Relaxed structures from a DFT study of S on As's site at the As core of the Lomer edge dislocation in GaAs (F-43m)

They can include metastable forms and reference structures, such as a clean host or a free molecule. Learned potentials proposed many of the starting structures, and made any amorphous part.

The defect in the dipole's cell (As279Ga280S, charge +1), relaxed in r2SCAN:
560
Lattice="19.9079 -20.1493 -2.0116 19.9108 20.1493 1.9971 0 0 16.0337" pbc="T T T"
Ga 19.949 -18.003 -0.007
As 22.041 -16.564 -0.008
As 18.071 -16.512 -0.008
Ga 24.428 -12.283 -0.009
Ga 20.438 -12.247 -0.008
Ga 16.545 -12.138 -0.006
Ga 12.628 -11.981 -0.006
As 26.509 -10.883 -0.01
As 22.452 -10.808 -0.009
As 10.613 -10.676 -0.004
As 14.635 -10.68 -0.007
As 18.532 -10.749 -0.007
Ga 8.634 -6.675 -0.003
Ga 12.595 -6.676 -0.005
Ga 16.495 -6.563 -0.006
Ga 20.367 -6.465 -0.008
Ga 24.373 -6.469 -0.01
Ga 28.486 -6.393 -0.011
Ga 32.612 -6.403 -0.012
As 10.615 -5.361 -0.004
As 6.729 -5.224 -0.003
As 14.501 -5.225 -0.005
As 18.352 -5.033 -0.007
As 22.323 -5.014 -0.008
As 26.368 -4.985 -0.01
As 34.71 -4.984 -0.012
As 30.558 -4.883 -0.011
Ga 9.395 -1.239 -0.004
Ga 11.828 -1.241 -0.004
Ga 28.417 -0.918 -0.011
Ga 5.553 -0.823 -0.002
Ga 15.663 -0.823 -0.006
Ga 1.543 -0.743 -0.001
Ga 19.66 -0.741 -0.007
Ga 37.331 -0.701 -0.014
Ga 23.674 -0.609 -0.008
Ga 33.25 -0.634 -0.012
As 19.558 -19.404 1.998
Ga 18.291 -15.094 1.997
Ga 22.255 -15.141 1.996
As 20.327 -13.67 1.996
As 24.343 -13.735 1.995
As 16.476 -13.517 1.998
Ga 18.531 -9.355 1.997
Ga 22.452 -9.363 1.995
Ga 26.499 -9.395 1.994
Ga 10.614 -9.333 2.001
Ga 14.624 -9.333 1.997
As 8.607 -8.017 2.001
As 12.622 -8.018 1.999
As 16.576 -7.932 1.998
As 20.472 -7.89 1.995
As 24.464 -7.924 1.995
As 28.516 -7.88 1.996
Ga 10.615 -4.03 2.001
Ga 6.846 -3.864 2.001
Ga 14.383 -3.866 2
Ga 18.156 -3.623 1.997
Ga 22.143 -3.561 1.978
Ga 26.219 -3.527 1.977
Ga 34.859 -3.532 1.993
Ga 30.629 -3.433 2.018
As 8.79 -2.513 2
As 12.439 -2.513 2.001
As 5.123 -2.214 2.003
As 16.106 -2.213 1.998
As 20.043 -2.139 1.995
As 24.082 -2.061 1.971
As 37.005 -2.119 1.992
As 32.859 -2.034 1.998
Ga 8.177 1.908 2.002
Ga 13.035 1.909 1.999
Ga 4.051 2.098 2.004
Ga 17.154 2.1 1.999
Ga 21.145 2.159 2.008
Ga 35.923 2.205 1.991
Ga 25.022 2.274 1.99
Ga 28.776 2.653 2.018
Ga 32.258 2.684 1.999
As 10.609 3.107 2
As 6.236 3.468 2.002
As 14.976 3.469 1.999
As 19.066 3.594 2
As 22.995 3.682 2.001
As 26.754 3.907 1.968
As 34.281 3.933 1.991
As 30.505 4.259 1.986
Ga 8.598 7.716 2.001
Ga 12.632 7.715 2
Ga 16.707 7.865 1.999
Ga 20.694 7.911 2.001
Ga 24.594 8.012 1.996
Ga 28.509 8.171 1.996
As 10.616 9.241 2
As 14.63 9.261 1.999
As 18.682 9.341 2
As 22.608 9.397 1.996
As 26.502 9.47 1.995
Ga 24.648 13.585 1.995
Ga 16.78 13.673 1.999
Ga 20.781 13.671 1.997
As 18.832 15.12 1.998
As 22.791 15.111 1.996
As 28.314 -2.12 2.072
Ga 19.952 -18.002 4.002
As 22.044 -16.564 4
As 18.076 -16.51 4.001
Ga 24.428 -12.282 3.999
Ga 20.438 -12.246 4
Ga 16.545 -12.138 4.002
Ga 12.628 -11.983 4
As 26.509 -10.881 3.999
As 22.452 -10.807 3.999
As 10.61 -10.683 4.001
As 14.634 -10.681 4
As 18.532 -10.749 4.001
Ga 8.634 -6.676 4.006
Ga 12.595 -6.677 4.005
Ga 16.495 -6.564 4.002
Ga 20.372 -6.458 3.993
Ga 24.375 -6.459 3.995
Ga 28.472 -6.382 3.996
Ga 32.608 -6.402 4.006
As 10.614 -5.362 4.005
As 6.729 -5.225 4.005
As 14.501 -5.226 4.004
As 18.352 -5.033 4.001
As 22.326 -5 3.987
As 26.359 -4.964 3.996
As 34.707 -4.982 3.999
As 30.553 -4.887 4.023
Ga 9.396 -1.238 4.004
Ga 11.829 -1.24 4.005
Ga 5.553 -0.823 4.007
Ga 15.668 -0.823 4.002
Ga 1.544 -0.743 4.008
Ga 19.678 -0.737 4.002
Ga 23.715 -0.687 4.004
Ga 37.333 -0.7 3.996
Ga 27.831 -0.607 4.003
Ga 33.25 -0.625 4.003
As 7.747 0.529 4.006
As 13.474 0.53 4.002
As 3.677 0.695 4.008
As 17.543 0.697 4.001
As 21.572 0.753 4
As 25.607 0.829 3.952
As 35.436 0.817 3.996
As 29.294 1.341 4.015
As 31.781 1.338 3.999
Ga 10.611 4.632 4.005
Ga 6.398 4.91 4.006
Ga 14.822 4.91 4.004
Ga 18.87 5.014 4.007
Ga 22.828 5.078 4.02
Ga 26.668 5.289 3.987
Ga 34.373 5.307 3.996
Ga 30.52 5.568 3.992
As 8.578 6.214 4.005
As 12.645 6.213 4.005
As 16.785 6.414 4.004
As 20.795 6.488 4.006
As 24.662 6.628 3.996
As 28.506 6.821 3.99
As 32.529 6.829 3.992
Ga 10.623 10.741 4.006
Ga 14.652 10.747 4.005
Ga 18.691 10.782 4.005
Ga 22.614 10.789 4.001
Ga 26.516 10.816 3.999
As 16.683 12.217 4.005
As 20.674 12.248 4.002
As 24.565 12.216 3.999
As 12.642 12.262 4.008
Ga 22.987 16.523 4.001
Ga 19.024 16.55 4.002
As 21.099 18.001 4.001
As 19.557 -19.404 6.005
Ga 18.294 -15.092 6.005
Ga 22.257 -15.139 6.005
As 20.329 -13.668 6.005
As 24.344 -13.734 6.004
As 16.479 -13.515 6.007
Ga 18.532 -9.352 6.003
Ga 22.452 -9.359 6.002
Ga 26.497 -9.391 6.002
Ga 10.611 -9.341 6.008
Ga 14.623 -9.336 6.006
As 8.607 -8.02 6.009
As 12.618 -8.023 6.007
As 16.574 -7.933 6.006
As 20.473 -7.885 6
As 24.463 -7.919 6.001
As 28.511 -7.873 6.003
Ga 10.613 -4.029 6.008
Ga 6.845 -3.864 6.009
Ga 14.382 -3.865 6.008
Ga 18.153 -3.622 6.005
Ga 22.123 -3.586 6.002
Ga 26.213 -3.512 6.003
Ga 34.844 -3.525 6.001
Ga 30.545 -3.36 6.004
As 8.79 -2.512 6.008
As 12.437 -2.513 6.009
As 5.121 -2.214 6.011
As 16.103 -2.213 6.006
As 20.041 -2.142 6.005
As 24.053 -2.107 6.003
As 36.999 -2.119 5.999
As 28.218 -2.022 6.002
As 32.84 -2.027 6.003
Ga 8.179 1.909 6.01
Ga 13.041 1.909 6.007
Ga 4.053 2.098 6.012
Ga 17.169 2.099 6.006
Ga 21.179 2.152 6.006
Ga 25.122 2.212 5.989
Ga 35.929 2.208 6
Ga 28.793 2.687 6.014
Ga 32.265 2.681 6.004
As 10.611 3.106 6.009
As 6.238 3.468 6.011
As 14.985 3.467 6.007
As 19.088 3.586 6.006
As 23.059 3.64 6.004
As 26.768 3.93 6
As 34.286 3.933 6.001
As 30.529 4.276 6.001
Ga 8.597 7.717 6.01
Ga 12.632 7.716 6.009
Ga 16.709 7.865 6.009
Ga 20.698 7.906 6.01
Ga 24.598 8.007 6.002
Ga 28.506 8.16 5.997
As 10.616 9.241 6.01
As 14.631 9.261 6.01
As 18.685 9.338 6.009
As 22.611 9.393 6.003
As 26.504 9.467 6.002
Ga 24.648 13.584 6.004
Ga 16.777 13.676 6.009
Ga 20.781 13.672 6.006
As 18.831 15.12 6.006
As 22.791 15.111 6.005
Ga 19.952 -18.002 8.009
As 22.044 -16.564 8.008
As 18.076 -16.51 8.009
Ga 24.428 -12.28 8.008
Ga 20.439 -12.244 8.009
Ga 16.548 -12.135 8.011
Ga 12.628 -11.983 8.015
As 26.508 -10.879 8.007
As 22.452 -10.803 8.008
As 10.61 -10.683 8.016
As 14.635 -10.68 8.013
As 18.534 -10.744 8.011
Ga 8.633 -6.676 8.013
Ga 12.594 -6.677 8.01
Ga 16.494 -6.564 8.01
Ga 20.365 -6.467 8.009
Ga 24.373 -6.461 8.007
Ga 28.468 -6.375 8.006
Ga 32.592 -6.382 8.005
As 10.614 -5.362 8.012
As 6.728 -5.225 8.013
As 14.499 -5.226 8.011
As 18.35 -5.034 8.009
As 22.316 -5.016 8.008
As 26.354 -4.969 8.006
As 34.701 -4.979 8.004
As 30.53 -4.855 8.005
Ga 9.396 -1.238 8.012
Ga 11.829 -1.239 8.013
Ga 5.553 -0.823 8.015
Ga 15.668 -0.822 8.01
Ga 1.544 -0.743 8.016
Ga 19.68 -0.738 8.009
Ga 23.717 -0.688 8.008
Ga 37.331 -0.699 8.003
Ga 27.809 -0.616 8.007
Ga 33.245 -0.62 8.005
As 7.747 0.529 8.014
As 13.475 0.53 8.011
As 3.677 0.695 8.016
As 17.545 0.696 8.009
As 21.576 0.75 8.008
As 25.614 0.823 8.009
As 35.436 0.817 8.003
As 29.286 1.338 8.006
As 31.774 1.339 8.005
Ga 10.612 4.632 8.013
Ga 6.399 4.91 8.015
Ga 14.826 4.909 8.011
Ga 18.878 5.01 8.01
Ga 22.847 5.057 8.009
Ga 26.675 5.307 8.006
Ga 34.377 5.309 8.005
Ga 30.529 5.579 8.005
As 8.578 6.214 8.014
As 12.648 6.212 8.012
As 16.791 6.41 8.011
As 20.809 6.476 8.009
As 24.662 6.63 8.007
As 28.515 6.83 8.006
As 32.538 6.836 8.005
Ga 10.618 10.745 8.013
Ga 14.65 10.748 8.015
Ga 18.69 10.784 8.011
Ga 22.616 10.787 8.008
Ga 26.517 10.813 8.007
As 16.681 12.218 8.012
As 20.675 12.247 8.009
As 24.567 12.214 8.007
As 12.639 12.262 8.02
Ga 22.985 16.523 8.009
Ga 19.02 16.551 8.01
As 21.097 18.001 8.009
As 19.558 -19.404 10.013
Ga 18.291 -15.093 10.013
Ga 22.255 -15.14 10.013
As 20.327 -13.669 10.013
As 24.343 -13.734 10.011
As 16.477 -13.516 10.015
Ga 18.533 -9.351 10.017
Ga 22.452 -9.359 10.014
Ga 26.497 -9.391 10.011
Ga 10.614 -9.333 10.016
Ga 14.625 -9.333 10.016
As 8.606 -8.017 10.018
As 12.622 -8.018 10.015
As 16.576 -7.931 10.016
As 20.474 -7.884 10.018
As 24.463 -7.919 10.013
As 28.511 -7.873 10.009
Ga 10.613 -4.03 10.016
Ga 6.845 -3.864 10.017
Ga 14.381 -3.866 10.015
Ga 18.152 -3.622 10.013
Ga 22.123 -3.586 10.014
Ga 26.213 -3.512 10.01
Ga 34.844 -3.525 10.008
Ga 30.545 -3.36 10.007
As 8.79 -2.512 10.016
As 12.437 -2.513 10.017
As 5.121 -2.215 10.019
As 16.103 -2.213 10.014
As 20.041 -2.142 10.014
As 24.053 -2.107 10.013
As 36.999 -2.119 10.007
As 28.219 -2.022 10.011
As 32.84 -2.027 10.006
Ga 8.179 1.909 10.019
Ga 13.041 1.909 10.015
Ga 4.053 2.098 10.02
Ga 17.169 2.099 10.013
Ga 21.179 2.152 10.01
Ga 25.122 2.213 10.028
Ga 35.929 2.208 10.005
Ga 28.793 2.687 9.998
Ga 32.265 2.681 10.006
As 10.611 3.106 10.017
As 6.237 3.468 10.018
As 14.985 3.467 10.015
As 19.088 3.585 10.013
As 23.059 3.64 10.014
As 26.768 3.93 10.013
As 34.286 3.933 10.008
As 30.53 4.276 10.01
Ga 8.596 7.718 10.018
Ga 12.631 7.716 10.016
Ga 16.71 7.863 10.013
Ga 20.697 7.906 10.008
Ga 24.598 8.007 10.013
Ga 28.506 8.16 10.015
As 10.614 9.242 10.017
As 14.632 9.258 10.015
As 18.685 9.338 10.012
As 22.611 9.393 10.013
As 26.505 9.467 10.012
Ga 24.647 13.584 10.011
Ga 16.773 13.677 10.015
Ga 20.779 13.672 10.013
As 18.829 15.12 10.014
As 22.789 15.111 10.013
Ga 19.949 -18.003 12.017
As 22.041 -16.564 12.016
As 18.071 -16.512 12.017
Ga 24.428 -12.282 12.016
Ga 20.438 -12.246 12.017
Ga 16.545 -12.138 12.019
Ga 12.628 -11.981 12.021
As 26.509 -10.882 12.014
As 22.451 -10.807 12.016
As 10.613 -10.676 12.02
As 14.635 -10.68 12.02
As 18.532 -10.749 12.019
Ga 8.633 -6.675 12.022
Ga 12.596 -6.675 12.02
Ga 16.496 -6.563 12.02
Ga 20.373 -6.458 12.025
Ga 24.375 -6.459 12.019
Ga 28.472 -6.382 12.016
Ga 32.609 -6.402 12.004
As 10.614 -5.361 12.021
As 6.728 -5.224 12.022
As 14.501 -5.225 12.02
As 18.352 -5.032 12.018
As 22.326 -4.999 12.031
As 26.359 -4.964 12.017
As 34.707 -4.983 12.01
As 30.553 -4.887 11.988
Ga 9.396 -1.239 12.021
Ga 11.829 -1.24 12.021
Ga 5.553 -0.823 12.023
Ga 15.668 -0.823 12.018
Ga 1.544 -0.743 12.024
Ga 19.678 -0.738 12.017
Ga 23.714 -0.687 12.012
Ga 37.333 -0.7 12.01
Ga 27.833 -0.608 12.01
Ga 33.251 -0.625 12.006
As 7.747 0.528 12.023
As 13.474 0.53 12.019
As 3.677 0.695 12.024
As 17.543 0.697 12.017
As 21.573 0.752 12.016
As 35.436 0.816 12.009
As 29.295 1.341 11.997
As 31.781 1.338 12.011
Ga 10.61 4.632 12.021
Ga 6.398 4.91 12.023
Ga 14.822 4.91 12.018
Ga 18.87 5.013 12.013
Ga 22.828 5.078 11.998
Ga 26.668 5.289 12.025
Ga 34.374 5.308 12.012
Ga 30.52 5.568 12.019
As 8.577 6.214 12.021
As 12.645 6.213 12.02
As 16.786 6.412 12.018
As 20.795 6.488 12.013
As 24.662 6.628 12.019
As 28.507 6.821 12.023
As 32.53 6.829 12.018
Ga 10.618 10.744 12.02
Ga 14.65 10.747 12.016
Ga 18.69 10.783 12.016
Ga 22.614 10.79 12.015
Ga 26.516 10.816 12.015
As 16.681 12.217 12.018
As 20.673 12.249 12.017
As 24.565 12.216 12.015
As 12.639 12.262 12.013
Ga 22.985 16.523 12.017
Ga 19.02 16.551 12.018
As 21.097 18.001 12.017
As 25.608 0.828 12.064
As 28.315 -2.12 13.941
As 19.555 -19.405 14.022
Ga 18.29 -15.095 14.022
Ga 22.255 -15.141 14.021
As 20.326 -13.671 14.021
As 24.343 -13.735 14.02
As 16.476 -13.516 14.023
Ga 18.531 -9.354 14.023
Ga 22.452 -9.363 14.021
Ga 26.498 -9.395 14.019
Ga 10.614 -9.333 14.025
Ga 14.625 -9.333 14.024
As 8.606 -8.017 14.026
As 12.622 -8.018 14.024
As 16.576 -7.932 14.023
As 20.472 -7.89 14.023
As 24.464 -7.924 14.019
As 28.516 -7.879 14.017
Ga 10.615 -4.029 14.025
Ga 6.846 -3.864 14.026
Ga 14.384 -3.865 14.024
Ga 18.157 -3.622 14.022
Ga 22.143 -3.561 14.039
Ga 26.22 -3.527 14.036
Ga 34.86 -3.533 14.016
Ga 30.63 -3.433 13.993
As 8.79 -2.512 14.025
As 12.439 -2.512 14.025
As 5.122 -2.214 14.028
As 16.106 -2.212 14.023
As 20.044 -2.138 14.024
As 24.082 -2.061 14.045
As 37.005 -2.12 14.015
As 32.86 -2.035 14.011
Ga 8.177 1.908 14.027
Ga 13.035 1.909 14.023
Ga 4.051 2.098 14.029
Ga 17.155 2.1 14.02
Ga 21.146 2.159 14.009
Ga 35.923 2.206 14.014
Ga 25.024 2.274 14.025
Ga 28.776 2.653 13.993
Ga 32.259 2.684 14.01
As 10.609 3.106 14.025
As 6.236 3.468 14.027
As 14.976 3.468 14.023
As 19.067 3.593 14.02
As 22.997 3.681 14.016
As 26.755 3.908 14.044
As 34.281 3.933 14.017
As 30.505 4.259 14.025
Ga 8.597 7.717 14.026
Ga 12.631 7.716 14.023
Ga 16.707 7.865 14.021
Ga 20.694 7.911 14.017
Ga 24.594 8.012 14.019
Ga 28.509 8.172 14.017
As 10.615 9.241 14.024
As 14.629 9.261 14.022
As 18.682 9.341 14.021
As 22.608 9.397 14.02
As 26.502 9.471 14.019
Ga 24.647 13.585 14.019
Ga 16.777 13.675 14.022
Ga 20.78 13.672 14.022
As 18.831 15.12 14.022
As 22.79 15.111 14.021
As 7.747 0.528 16.031
As 13.471 0.531 16.028
As 3.676 0.695 16.033
As 17.534 0.701 16.026
As 21.532 0.774 16.026
As 35.431 0.815 16.019
S 25.384 1.008 16.025
As 29.299 1.335 16.023
As 31.791 1.342 16.022
Ga 10.61 4.632 16.029
Ga 6.398 4.91 16.031
Ga 14.82 4.91 16.027
Ga 18.866 5.015 16.026
Ga 22.819 5.092 16.025
Ga 26.678 5.317 16.023
Ga 34.373 5.308 16.021
Ga 30.52 5.572 16.022
As 8.577 6.214 16.03
As 12.644 6.213 16.029
As 16.783 6.414 16.027
As 20.787 6.496 16.026
As 24.66 6.633 16.024
As 28.516 6.839 16.023
As 32.53 6.83 16.021
Ga 10.623 10.741 16.028
Ga 14.651 10.746 16.027
Ga 18.691 10.782 16.027
Ga 22.614 10.79 16.025
Ga 26.516 10.817 16.024
As 16.683 12.217 16.027
As 20.673 12.249 16.026
As 24.565 12.216 16.024
As 12.641 12.262 16.026
Ga 22.987 16.523 16.026
Ga 19.024 16.55 16.027
As 21.099 18.001 16.026
